Relaxed surfaces of La3Ge5 (Fdd2)

Miller indices refer to the conventional cell with roughly a = 6.1 Å, b = 18.2 Å, c = 14.3 Å. A slab's termination, or an adsorbate's site, needn't be the most stable one. Unless it was free, the lattice is the bulk crystal's, which may come from another functional.

A (133) slab (40 Ge and 24 La atoms), relaxed in r2SCAN with the first 28 atoms held:
64
Lattice="11.6268 0 0 4.4488 10.7678 0 0 0 27.822" pbc="T T F"
Ge 2.932 4.561 11.737
La 11.902 2.815 11.85
La 7.182 10.041 11.83
La 9.549 6.439 11.907
Ge 5.461 1.137 11.965
La 8.546 0.573 12.631
Ge 12.63 6.134 12.594
Ge 10.456 9.41 12.603
La 6.089 4.166 12.683
La 3.736 7.688 12.678
Ge 3.331 2.272 12.787
Ge 6.816 7.211 13.258
Ge 0.193 0.166 13.542
Ge 9.144 3.572 13.588
Ge 11.274 4.817 14.234
Ge 8.745 8.683 14.278
Ge 14.558 9.763 14.944
La 2.733 4.474 15.036
La 5.1 0.872 15.114
La 11.902 8.016 15.056
Ge 5.461 6.338 15.172
Ge 8.181 0.568 15.801
Ge 6.007 3.843 15.81
La 8.546 5.775 15.838
La 10.914 2.122 15.884
La 6.089 9.367 15.889
Ge 3.331 7.473 15.994
Ge 2.368 1.645 16.465
Ge 4.121 5.309 7.971
Ge 13.382 9.131 8.032
La 4.72 8.39 8.611
Ge 7.606 10.22 8.598
La 7.129 4.935 8.739
La 9.687 1.228 8.831
Ge 9.901 6.782 8.771
Ge 10.249 4.35 9.219
Ge 1.116 0.732 9.292
La 13.005 6.197 9.326
La 10.609 9.696 9.446
La 3.756 2.558 9.486
Ge 7.749 7.877 9.507
Ge 6.857 2.018 10.012
Ge 4.609 5.756 10.361
Ge 13.637 9.153 10.47
Ge 8.775 3.452 11.066
Ge 15.746 10.424 11.067
Ge 11.646 5.264 16.708
Ge 9.138 8.804 16.764
Ge 11.185 10.115 17.399
Ge 4.361 2.969 17.462
Ge 13.633 6.549 17.857
La 14.252 9.719 18.275
La 5.256 6.01 18.404
Ge 0.975 0.723 18.467
La 7.421 2.434 18.469
Ge 10.265 4.259 18.613
Ge 8.222 5.525 18.939
La 4.024 0.198 19.032
La 1.685 3.666 19.009
La 10.742 7.316 18.964
Ge 5.729 9.154 19.001
Ge 10.518 1.872 19.198
Ge 11.442 10.24 19.8
Ge 4.626 3.239 19.861

A (101) slab (40 Ge and 24 La atoms), relaxed in r2SCAN with the first 32 atoms held:
64
Lattice="7.8141 0 0 0 18.2709 0 0 0 25.2855" pbc="T T F"
Ge 7.034 10.519 10.632
Ge 3.127 12.32 10.632
Ge 3.335 0 10.863
Ge 7.242 4.568 10.863
Ge 3.025 5.951 10.874
Ge 6.932 16.887 10.874
La 0.396 7.638 11.242
La 4.224 9.135 11.241
La 0.317 13.703 11.241
La 4.303 15.201 11.242
La 0.373 1.498 11.297
La 4.28 3.07 11.297
Ge 5.408 6.177 11.602
Ge 1.501 16.661 11.602
Ge 1.399 10.745 11.841
Ge 5.306 12.094 11.841
Ge 5.84 1.384 13.444
Ge 1.933 3.184 13.444
Ge 5.737 7.752 13.686
Ge 2.14 9.135 13.675
Ge 6.047 13.703 13.675
Ge 1.83 15.087 13.686
La 3.03 0 14.053
La 6.937 4.568 14.053
La 3.109 6.065 14.054
La 6.992 10.633 14.109
La 3.085 12.206 14.109
La 7.016 16.773 14.054
Ge 0.306 7.526 14.414
Ge 4.213 15.313 14.414
Ge 0.205 1.609 14.653
Ge 4.112 2.958 14.653
Ge 0.443 1.463 7.81
Ge 4.35 3.104 7.81
Ge 0.335 7.632 8.089
Ge 4.242 15.207 8.089
Ge 4.287 9.324 8.171
Ge 0.38 13.515 8.171
La 1.535 4.587 8.472
La 5.503 6.138 8.486
La 1.428 10.565 8.475
La 5.335 12.274 8.475
La 1.596 16.701 8.486
La 5.442 18.252 8.472
Ge 2.707 7.536 8.616
Ge 6.615 15.302 8.616
Ge 2.612 1.542 8.971
Ge 6.519 3.026 8.971
Ge 4.713 10.592 16.425
Ge 0.806 12.246 16.425
Ge 0.729 6.092 16.564
Ge 4.636 16.747 16.564
Ge 0.801 0.145 16.674
Ge 4.708 4.423 16.674
La 5.742 1.344 16.764
La 1.835 3.224 16.764
La 5.866 7.635 16.801
La 1.899 9.193 16.797
La 5.806 13.646 16.797
La 1.959 15.204 16.801
Ge 3.11 6.315 17.21
Ge 7.017 16.523 17.21
Ge 6.987 10.516 17.443
Ge 3.08 12.322 17.443

A (031) slab (40 Ge and 24 La atoms), relaxed in r2SCAN with the first 32 atoms held:
64
Lattice="6.1106 0 0 0 23.4304 0 0 0 25.2267" pbc="T T F"
Ge 1.396 1.116 10.624
Ge 3.187 12.831 10.624
Ge 3.055 5.226 10.862
Ge 1.659 8.818 10.88
Ge 1.528 16.941 10.862
Ge 2.924 20.533 10.88
La 4.613 2.288 11.244
La 0 6.116 11.239
La 6.081 14.003 11.244
La 4.583 17.831 11.239
La 4.553 10.078 11.29
La 0.03 21.794 11.29
Ge 1.398 11.188 11.638
Ge 3.185 22.903 11.638
Ge 1.658 3.31 11.798
Ge 2.925 15.025 11.798
Ge 4.452 7.739 13.428
Ge 0.131 19.454 13.428
Ge 4.583 0.134 13.666
Ge 5.979 3.726 13.684
Ge 0 11.849 13.666
Ge 4.714 15.441 13.684
La 1.528 1.024 14.043
La 1.557 8.911 14.048
La 3.055 12.739 14.043
La 3.025 20.626 14.048
La 3.085 4.986 14.094
La 1.498 16.701 14.094
Ge 0.13 6.096 14.443
Ge 4.453 17.811 14.443
Ge 4.713 9.933 14.603
Ge 5.981 21.648 14.603
Ge 0.073 6.141 7.95
Ge 4.51 17.856 7.95
Ge 4.546 2.265 8.065
Ge 0.037 13.98 8.065
Ge 4.434 10.213 8.179
Ge 0.149 21.928 8.179
La 1.455 3.372 8.516
La 2.994 7.362 8.45
La 1.366 11.246 8.479
La 3.128 15.087 8.516
La 1.589 19.077 8.45
La 3.217 22.961 8.479
Ge 4.389 4.573 8.754
Ge 0.194 16.288 8.754
Ge 6.02 8.448 8.869
Ge 4.674 20.163 8.869
Ge 3.032 2.664 16.324
Ge 1.551 14.379 16.324
Ge 1.366 6.648 16.628
Ge 3.092 10.467 16.574
Ge 3.217 18.363 16.628
Ge 1.491 22.182 16.574
La 4.463 7.606 16.711
La 0.12 19.321 16.711
La 6.035 3.833 16.805
La 0.154 11.711 16.775
La 4.659 15.549 16.805
La 4.429 23.426 16.775
Ge 1.184 1.092 17.267
Ge 3.399 12.807 17.267
Ge 3.071 4.932 17.353
Ge 1.512 16.647 17.353

A (011) slab (20 Ge and 12 La atoms), relaxed in r2SCAN with the first 14 atoms held:
32
Lattice="6.1106 0 0 0 11.6268 0 0 0 26.9419" pbc="T T F"
Ge 2.925 4.801 11.619
Ge 4.713 10.615 11.619
Ge 0 1.118 11.722
Ge 1.528 6.931 11.722
La 3.055 1.716 12.482
La 4.583 7.529 12.482
Ge 4.714 4.255 13.471
Ge 2.924 10.069 13.471
La 1.498 5.162 14.438
La 0.03 10.975 14.438
Ge 1.396 2.081 15.183
Ge 0.131 7.895 15.183
Ge 3.185 0.153 15.279
Ge 4.453 5.966 15.279
Ge 6.092 5.748 7.858
La 3.054 6.337 8.759
La 4.534 0.686 8.985
Ge 4.55 9.258 9.51
Ge 1.413 1.32 9.581
Ge 3.024 3.334 9.586
Ge 0.143 7.37 9.584
La 6.063 4.111 10.549
La 1.578 9.956 10.671
La 4.622 2.828 16.278
La 2.999 8.604 16.357
Ge 1.592 3.406 17.33
Ge 5.93 9.276 17.274
Ge 3.168 5.42 17.412
Ge 4.505 11.359 17.408
La 1.519 0.303 18.046
La 0.161 6.258 18.021
Ge 1.391 8.965 19.045

A (153) slab (40 Ge and 24 La atoms), relaxed in r2SCAN with the first 26 atoms held:
64
Lattice="11.6507 0 0 0.3676 13.1296 0 0 0 26.4021" pbc="T T F"
Ge 4.207 9.615 11.228
La 9.265 0.731 11.39
Ge 7.352 7.399 11.449
Ge 3.262 5.019 11.562
La 1.403 11.411 11.573
Ge 6.172 0.273 11.992
Ge 9.962 10.795 12.011
La 11.715 4.196 12.203
La 3.418 1.827 12.413
Ge 9.087 5.957 12.531
Ge 8.37 3.437 12.78
La 2.4 7.715 13.069
Ge 0.418 1.019 13.196
La 5.89 5.29 13.333
Ge 7.864 11.729 13.299
Ge 11.286 9.436 13.642
Ge 11.05 6.906 13.853
La 4.825 11.151 14.015
Ge 2.544 4.69 14.073
Ge 10.105 2.309 14.187
La 8.247 8.702 14.197
Ge 5.154 8.086 14.636
Ge 1.733 10.693 14.617
La 6.908 1.487 14.828
La 10.629 12.247 15.038
Ge 4.28 3.248 15.156
La 11.474 0.07 8.028
Ge 5.31 4.105 8.215
Ge 8.847 1.748 8.425
Ge 8.793 12.429 8.449
La 2.381 3.544 8.935
La 5.833 1.123 8.999
Ge 7.97 7.616 9.071
Ge 10.942 2.863 9.195
Ge 2.645 0.398 9.384
Ge 10.484 11.029 9.535
La 4.903 6.896 9.555
La 8.163 4.556 9.726
Ge 2.198 8.799 9.981
Ge 1.72 6.355 10.084
La 7.272 10.417 10.393
Ge 5.228 3.72 10.647
La 10.66 8.017 10.628
Ge 0.706 1.462 10.736
Ge 4.478 12.138 10.884
Ge 3.662 0.744 15.535
Ge 0.67 5.658 15.607
La 9.2 4.955 15.712
Ge 7.583 11.504 15.803
La 1.095 2.501 15.87
Ge 3.115 9.082 15.901
Ge 6.55 6.668 16.223
Ge 6.074 4.233 16.632
Ge 9.59 1.971 16.679
La 3.512 6.127 16.775
La 11.648 8.586 16.774
Ge 5.613 12.595 17.001
Ge 8.516 7.724 17.187
La 5.882 9.454 17.51
La 2.46 11.792 17.476
Ge 11.337 0.531 17.708
Ge 11.012 11.333 18.033
La 8.573 12.957 18.233
Ge 2.885 8.778 18.311

A (111) slab (20 Ge and 12 La atoms), relaxed in r2SCAN with the first 14 atoms held:
32
Lattice="7.8141 0 0 1.1946 9.5584 0 0 0 25.9278" pbc="T T F"
La 1.512 2.712 10.895
Ge 6.501 0.997 10.995
La 5.498 4.143 11.336
Ge 8.126 5.863 11.481
Ge 4.53 7.188 11.877
Ge 2.695 5.433 12.111
La 1.567 8.492 12.733
La 4.28 0.437 13.195
Ge 7.242 1.996 13.221
Ge 3.025 3.315 13.639
Ge 5.408 3.316 14.401
La 8.21 4.818 14.487
Ge 7.034 7.751 14.751
La 4.224 6.25 14.926
La 6.625 2.338 7.931
Ge 1.591 3.575 7.97
Ge 5.427 5.14 8.356
Ge 7.784 5.065 8.935
La 2.771 6.358 9.135
Ge 1.567 9.453 9.345
La 6.599 7.854 9.619
Ge 4.345 1.436 9.803
Ge 3.777 9.225 10.516
Ge 3.216 9.381 15.432
Ge 1.424 7.593 16.008
La 6.981 1.045 16.17
Ge 5.457 8.99 16.494
La 3.136 2.531 16.634
Ge 5.82 4.032 16.879
Ge 2.013 5.526 17.315
Ge 8.185 3.634 17.396
La 7.001 6.656 17.837

A (041) slab (50 Ge and 30 La atoms), relaxed in r2SCAN with the first 31 atoms held:
80
Lattice="6.1106 0 0 -3.0553 30.1838 0 0 0 26.743" pbc="T T F"
Ge 3.185 7.126 11.304
La 4.583 2.039 11.378
La 3.025 28.411 11.739
Ge -1.396 23.215 11.858
La 1.498 24.508 12.149
Ge 0 19.637 12.173
Ge -0.13 29.481 12.196
Ge 4.452 15.523 12.319
Ge -1.658 25.645 12.393
La 3.055 20.558 12.466
La 1.557 16.747 12.827
Ge -0.131 11.55 12.946
La 3.085 12.844 13.237
Ge 4.583 7.972 13.262
Ge -1.398 17.816 13.284
Ge 0.131 3.858 13.407
Ge 0.13 13.981 13.481
La 1.528 8.893 13.554
La 3.025 5.082 13.915
Ge 1.659 30.07 14.035
La 1.498 1.179 14.326
Ge -0.13 6.152 14.372
Ge 3.055 26.492 14.35
Ge 1.396 22.377 14.495
Ge 4.453 2.316 14.57
La 0 27.413 14.643
La -1.498 23.602 15.004
Ge 2.924 18.405 15.123
Ge 1.528 14.827 15.439
La 0.03 19.698 15.414
Ge 1.658 24.671 15.461
Ge 0.019 5.861 7.877
Ge 4.469 1.746 8.092
La 3.019 6.677 8.207
La 1.56 3.017 8.517
Ge 3.068 28.088 8.57
Ge 4.666 4.107 8.84
La 0.058 29.217 8.926
Ge 0.172 0.27 9.028
Ge 1.366 24.353 9.041
Ge 3.122 20.283 9.19
La -1.694 25.408 9.241
La -0.069 21.54 9.573
Ge 1.48 16.439 9.653
Ge 2.961 22.664 9.886
La -1.608 17.579 10.011
Ge 1.527 8.677 10.097
Ge 3.243 12.703 10.146
Ge 1.327 18.797 10.135
La 0.163 13.776 10.328
La 4.657 9.898 10.676
Ge 2.965 4.689 10.781
Ge 1.599 11.041 10.878
Ge 1.518 1.094 11.067
La 0.029 5.993 11.051
Ge 0.146 27.15 11.226
Ge 3.232 20.853 15.604
Ge 3.077 10.697 15.656
La -1.519 15.773 15.704
La -0.066 11.965 16.109
Ge 1.505 6.857 16.289
La 4.46 8.09 16.394
Ge 2.9 12.994 16.644
Ge 3.212 3.07 16.698
La 0.114 4.033 16.686
Ge 1.225 9.253 16.762
Ge -1.51 29.257 16.756
La 4.655 0.283 17.134
Ge 0.037 25.386 17.379
La 3.209 26.641 17.46
Ge 1.507 1.426 17.572
Ge -1.685 21.599 17.769
La 1.42 22.557 17.768
Ge 0.344 27.78 17.845
Ge -0.009 17.61 17.877
La 2.995 18.806 18.208
Ge 4.626 13.758 18.317
La 1.377 14.973 18.543
Ge 0.033 19.966 18.649
Ge 4.253 16.107 18.902

A (133) slab (40 Ge and 24 La atoms), relaxed in r2SCAN with the first 24 atoms held:
64
Lattice="11.6268 0 0 4.4488 10.7678 0 0 0 28.4225" pbc="T T F"
Ge 14.359 7.068 11.92
Ge 5.452 1.298 12.549
La 8.185 2.852 12.633
Ge 3.278 4.573 12.558
La 5.817 6.504 12.586
La 14.987 10.097 12.638
Ge 12.228 8.203 12.742
Ge 11.265 2.375 13.213
Ge 9.091 6.097 13.497
Ge 6.415 9.504 13.544
Ge 13.194 3.847 14.234
Ge 8.545 10.748 14.189
Ge 7.38 4.926 14.899
La 4.724 3.18 15.012
La 11.631 10.406 14.992
Ge 9.91 1.502 15.127
La 13.998 6.803 15.069
La 1.369 0.938 15.793
La 10.538 4.531 15.845
Ge 5.452 6.499 15.756
La 8.185 8.053 15.84
Ge 14.904 9.775 15.765
Ge 7.78 2.637 15.949
Ge 11.265 7.576 16.42
Ge 6.232 4.246 7.978
Ge 12.078 5.427 8.594
La 11.622 0.117 8.846
Ge 2.741 1.963 8.763
La 9.186 3.626 8.753
La 6.943 7.128 8.797
Ge 9.995 6.666 9.238
Ge 7.514 10.284 9.156
La 5.738 1.446 9.406
Ge 12.181 3.054 9.412
La 3.46 4.871 9.421
La 12.635 8.375 9.565
Ge 8.89 0.766 10.031
Ge 4.105 7.963 9.963
Ge 6.456 4.345 10.441
Ge 6.054 9.384 11.028
Ge 8.575 5.6 11.062
La 9.157 8.781 11.74
Ge 11.829 10.526 11.732
La 11.644 5.196 11.833
La 2.365 1.581 11.888
Ge 4.454 0.4 16.681
Ge 1.962 3.964 16.721
Ge 4.03 5.233 17.343
Ge 13.275 8.921 17.437
Ge 6.413 1.707 17.813
La 7.09 4.863 18.224
La 9.612 1.272 18.291
Ge 9.904 6.662 18.427
La 4.73 8.249 18.393
Ge 7.518 10.151 18.576
La 3.559 2.474 18.92
Ge 0.97 0.694 18.966
Ge 10.22 4.322 18.966
La 12.944 6.113 18.969
La 10.586 9.608 18.976
Ge 7.786 7.766 19.12
Ge 4.269 5.366 19.753
Ge 13.575 9.26 19.91
Ge 15.653 10.365 20.716

A (041) slab (50 Ge and 30 La atoms), relaxed in r2SCAN with the first 31 atoms held:
80
Lattice="6.1106 0 0 -3.0553 30.1838 0 0 0 26.671" pbc="T T F"
La 4.583 6.129 11.232
La -0.03 2.317 11.593
Ge -1.396 27.305 11.713
Ge 0 23.727 12.028
La 1.498 28.598 12.004
Ge 2.925 3.387 12.05
Ge -1.659 19.612 12.173
Ge -1.658 29.735 12.248
La 3.055 24.648 12.321
La 1.557 20.837 12.682
Ge -0.131 15.64 12.801
Ge 4.583 12.062 13.117
La 3.085 16.933 13.092
Ge -1.398 21.906 13.139
Ge 0.131 7.948 13.262
Ge 0.13 18.071 13.336
La 1.528 12.983 13.409
La 3.025 9.172 13.77
Ge 4.714 3.976 13.89
Ge 0 0.398 14.205
La 1.498 5.269 14.181
Ge -0.13 10.242 14.227
Ge 4.453 6.406 14.424
Ge 1.396 26.467 14.35
La 3.055 1.319 14.498
La -1.498 27.691 14.859
Ge 2.924 22.495 14.978
Ge 1.528 18.917 15.293
La 0.03 23.788 15.269
Ge 1.658 28.761 15.316
Ge 3.187 14.803 15.439
Ge 4.493 5.906 8.009
Ge 0.073 1.98 8.421
La 1.629 7.071 8.449
La 3.136 3.149 8.769
Ge 4.853 8.216 8.806
Ge 0.155 4.341 8.896
Ge 1.378 28.431 8.894
Ge 3.12 24.366 9.039
La -1.688 29.494 9.094
La -0.065 25.625 9.426
Ge 1.492 20.52 9.51
Ge 2.963 26.745 9.746
La -1.601 21.665 9.866
Ge 3.207 16.804 9.983
Ge 1.333 22.879 9.992
Ge 1.468 12.761 10.075
La 0.157 17.845 10.181
Ge 3.015 8.827 10.545
La 4.642 13.977 10.494
Ge 1.631 15.105 10.846
Ge 1.538 5.171 10.908
La 0.038 10.069 10.907
Ge 3.204 1.056 11.076
Ge 3.218 11.255 11.079
Ge 3.23 24.945 15.455
La -1.528 19.859 15.578
La -0.013 16.065 15.985
Ge 1.589 10.835 16.107
La 4.574 12.198 16.336
Ge 2.964 17.112 16.373
Ge 1.544 3.159 16.614
Ge 3.204 7.152 16.553
La 0.101 8.099 16.551
Ge 1.478 13.229 16.744
La 4.652 4.368 16.988
Ge 0.038 29.472 17.234
La 0.154 0.544 17.315
Ge 1.506 5.509 17.432
Ge -1.691 25.683 17.62
La 1.415 26.64 17.622
Ge 3.399 1.682 17.7
Ge -0.022 21.684 17.714
La 2.98 22.901 18.062
Ge -1.576 17.819 18.342
La 1.366 19.057 18.395
Ge -0.009 14.132 18.486
Ge 0.017 24.045 18.505
La 3.128 15.023 18.689
Ge -1.886 20.218 18.785

A (001) slab (20 Ge and 12 La atoms), relaxed in r2SCAN with the first 12 atoms held:
32
Lattice="6.1106 0 0 -3.0553 9.1354 0 0 0 28.9064" pbc="T T F"
Ge -1.528 4.568 11.697
La 4.553 1.498 12.737
La 1.528 4.568 12.664
La -1.498 7.638 12.737
Ge 1.398 1.609 13.894
Ge 1.658 7.526 13.894
Ge 3.187 3.184 15.012
Ge -0.131 5.951 15.012
Ge 0 0 15.293
La 3.055 0 16.26
La -0.03 3.07 16.333
La 3.085 6.065 16.333
Ge 0.002 2.919 7.886
Ge 3.053 6.217 7.886
La 3.044 3.154 8.96
La 0.011 5.982 8.96
La 0 0 9.098
Ge 3.055 0 10.049
Ge -0.076 3.094 10.282
Ge 3.131 6.042 10.282
Ge 1.579 1.53 11.428
Ge 1.476 7.606 11.428
Ge 2.919 2.956 17.502
Ge 0.136 6.18 17.502
Ge 4.635 1.445 18.618
Ge -1.58 7.691 18.618
Ge 1.528 4.568 18.924
La -1.528 4.568 19.868
La 1.509 1.414 20.065
La 1.547 7.721 20.065
Ge 4.5 1.649 21.04
Ge -1.445 7.486 21.04

A (135) slab (50 Ge and 30 La atoms), relaxed in r2SCAN with the first 22 atoms held:
80
Lattice="12.941 0 0 2.121 12.9623 0 0 0 26.4625" pbc="T T F"
Ge 10.734 5.119 11.462
Ge 4.28 9.357 12.607
Ge 8.532 9.612 12.777
Ge 2.109 1.327 12.917
La 2.124 11.918 12.923
La 6.36 11.924 12.927
La 10.712 11.962 12.865
Ge 10.746 1.645 13.129
Ge 6.427 1.33 13.257
Ge 1.953 3.926 13.307
Ge 6.574 3.875 13.273
La 4.26 6.305 13.502
La 8.57 6.378 13.463
La 12.88 6.37 13.545
Ge 1.901 8.86 13.618
Ge 10.911 8.869 13.625
Ge 6.406 8.708 13.856
Ge 12.893 12.946 15
Ge 2.083 0.238 15.17
La 4.263 2.588 15.258
La 12.852 2.55 15.321
Ge 10.722 4.916 15.311
Ge 12.989 2.566 7.847
Ge 4.168 2.668 7.99
La 2.085 4.947 8.205
La 6.263 4.95 8.196
La 10.859 4.914 8.227
Ge 12.892 7.342 8.241
Ge 8.57 7.064 8.266
Ge 4.325 9.731 8.35
Ge 4.232 7.264 8.49
Ge 12.784 9.901 8.469
Ge 6.384 1.654 8.654
Ge 10.79 1.687 8.704
La 2.105 12.168 8.717
La 6.271 12.266 8.797
La 10.777 12.326 8.835
Ge 2.077 1.585 8.938
Ge 8.611 5.812 10.332
Ge 12.836 6.08 10.406
La 2.104 8.442 10.445
La 6.483 8.395 10.419
La 10.629 8.402 10.41
Ge 8.553 10.819 10.497
Ge 4.242 10.883 10.664
Ge 10.888 0.327 10.859
Ge 6.302 0.414 10.887
Ge 12.873 10.744 10.854
La 8.579 2.705 11.05
La 12.904 2.826 11.106
La 4.26 2.793 11.176
Ge 2.288 5.305 11.238
Ge 6.275 5.273 11.241
La 8.608 2.506 15.278
Ge 2.121 4.93 15.628
Ge 6.422 5.21 15.556
Ge 2.212 7.43 15.626
Ge 10.596 7.521 15.71
La 4.194 9.945 15.954
La 8.519 9.941 16.008
La 12.933 9.852 15.994
Ge 6.462 12.37 16.071
Ge 10.582 12.395 16.057
Ge 2.085 12.341 16.32
Ge 6.479 3.493 17.354
Ge 10.671 3.729 17.557
La 12.865 6.047 17.598
La 4.297 6.028 17.705
La 8.501 6.172 17.694
Ge 6.357 8.547 17.755
Ge 2.098 8.277 17.887
Ge 10.763 8.508 18.029
La 6.382 0.446 18.241
La 10.629 0.608 18.176
La 2.211 0.842 18.228
Ge 10.851 11.048 18.157
Ge 6.25 11.076 18.218
Ge 4.352 2.947 18.436
Ge 12.796 2.9 18.458
Ge 8.556 3.031 18.705

A (115) slab (40 Ge and 24 La atoms), relaxed in r2SCAN with the first 25 atoms held:
64
Lattice="9.6328 0 0 4.7875 16.1746 0 0 0 25.6911" pbc="T T F"
Ge 2.949 9.753 10.896
La 12.482 14.972 10.865
Ge 6.726 1.823 11.288
La 9.604 8.183 11.509
Ge 9.718 13.474 11.495
La 3.823 0.463 11.773
Ge 2.695 3.75 11.93
Ge 8.635 11.208 11.932
Ge 6.757 6.905 12.249
La 5.714 9.899 12.442
Ge 5.614 15.376 12.439
Ge 4.688 12.912 12.464
La 9.628 2.258 12.664
Ge 8.818 5.336 12.718
Ge 2.818 8.365 12.974
La 11.556 11.592 13.283
La 5.757 3.988 13.441
Ge 10.644 14.944 13.472
Ge 4.788 7.013 13.864
Ge 2.992 2.49 14.072
La 7.666 13.373 14.086
La 1.885 5.654 14.35
Ge 1.909 0.224 14.508
Ge 10.39 8.941 14.507
Ge 4.819 12.096 14.825
Ge 11.7 14.325 7.877
Ge 4.814 4.134 8.239
La 5.915 1.164 8.259
La 4.718 9.853 8.524
Ge 13.297 12.674 8.748
Ge 11.61 8.396 8.841
La 1.89 3.227 9.076
La 10.499 11.466 9.17
Ge 9.57 14.603 9.252
Ge 10.656 6.151 9.405
Ge 8.622 1.831 9.587
La 7.598 4.835 9.796
Ge 7.562 10.347 9.802
Ge 6.739 7.9 9.94
Ge 0.954 0.236 10.141
La 6.653 13.363 10.057
Ge 4.824 3.228 10.485
La 3.924 6.453 10.59
Ge 8.597 4.452 15.033
Ge 7.627 2.083 15.079
La 7.72 7.58 15.087
La 13.456 15.125 15.2
Ge 6.806 10.546 15.363
Ge 10.518 13.515 15.54
La 4.874 0.58 15.973
La 3.858 9.104 16.01
Ge 3.712 3.65 16.114
Ge 12.566 12.252 16.544
La 0.847 2.392 16.672
Ge 10.76 7.742 16.701
Ge 6.757 15.46 16.796
La 9.567 10.775 16.88
Ge 9.268 5.76 17.197
Ge 8.675 13.86 17.222
Ge 7.655 1.254 17.385
La 6.53 4.173 17.384
La 5.906 12.531 17.669
Ge 6.632 9.587 17.767
Ge 6.662 7.166 17.956
